Relaxed crystal structures

Mn3Fe8Si5 (Pm-3m), relaxed in r2SCAN:
{"group": "Pm-3m", "cell": {"a": 5.539}, "sites": [["Mn", "3c", 0, 0.5, 0.5], ["Fe", "8g", 0.2459, 0.2459, 0.2459], ["Si", "1a", 0, 0, 0], ["Si", "1b", 0.5, 0.5, 0.5], ["Si", "3d", 0.5, 0, 0]]}

LaMnFeSi2 (I-4m2), relaxed in r2SCAN:
{"group": "I-4m2", "cell": {"a": 4.101, "c": 10.52}, "sites": [["La", "2a", 0, 0, 0], ["Mn", "2c", 0, 0.5, 0.25], ["Fe", "2d", 0, 0.5, 0.75], ["Si", "4e", 0, 0, 0.3786]]}

LaMnFeSi2 (P4/nmm), relaxed in r2SCAN:
{"group": "P4/nmm", "origin": 2, "cell": {"a": 4.166, "c": 10.214}, "sites": [["La", "2c", 0.25, 0.25, 0.2617], ["Mn", "2a", 0.75, 0.25, 0], ["Fe", "2b", 0.75, 0.25, 0.5], ["Si", "2c", 0.25, 0.25, 0.8613], ["Si", "2c", 0.25, 0.25, 0.6058]]}
